Relaxed crystal structures

MgMn6P4 (P-6m2), relaxed in r2SCAN:
{"group": "P-6m2", "cell": {"a": 6.961, "c": 3.364}, "sites": [["Mg", "1a", 0, 0, 0], ["Mn", "3j", 0.5335, 0.4665, 0], ["Mn", "3k", 0.2015, 0.7985, 0.5], ["P", "1c", "1/3", "2/3", 0], ["P", "3k", 0.8206, 0.1794, 0.5]]}

Mn2FeCoP2 (Pmc21), relaxed in r2SCAN:
{"group": "Pmc2_1", "cell": {"a": 3.569, "b": 6.603, "c": 5.949}, "sites": [["Mn", "2a", 0, 0.0764, 0], ["Mn", "2b", 0.5, 0.4229, 0.0352], ["Fe", "2a", 0, 0.3142, 0.3677], ["Co", "2b", 0.5, 0.1838, 0.6638], ["P", "2a", 0, 0.3719, 0.7387], ["P", "2b", 0.5, 0.1242, 0.2973]]}

VMn3P4 (Pm), relaxed in r2SCAN:
{"group": "Pm", "cell": {"a": 5.402, "b": 3.284, "c": 6.008, "beta": 90.08}, "sites": [["V", "1a", 0, 0, 0], ["Mn", "1a", 0.499, 0, 0.0901], ["Mn", "1b", 0.4896, 0.5, 0.505], ["Mn", "1b", 0.9896, 0.5, 0.5894], ["P", "1a", 0.2005, 0, 0.3723], ["P", "1a", 0.6958, 0, 0.7174], ["P", "1b", 0.2943, 0.5, 0.8718], ["P", "1b", 0.7842, 0.5, 0.2239]]}

Zr2Mn4P3 (Amm2), relaxed in r2SCAN:
{"group": "Amm2", "cell": {"a": 3.648, "b": 11.316, "c": 6.494}, "sites": [["Zr", "4e", 0.5, 0.2955, 0.7075], ["Mn", "2b", 0.5, 0, 0.5989], ["Mn", "2a", 0, 0, 0.2542], ["Mn", "4d", 0, 0.1193, 0.8732], ["P", "4d", 0, 0.3349, 0.0025], ["P", "2b", 0.5, 0, 0.9963]]}
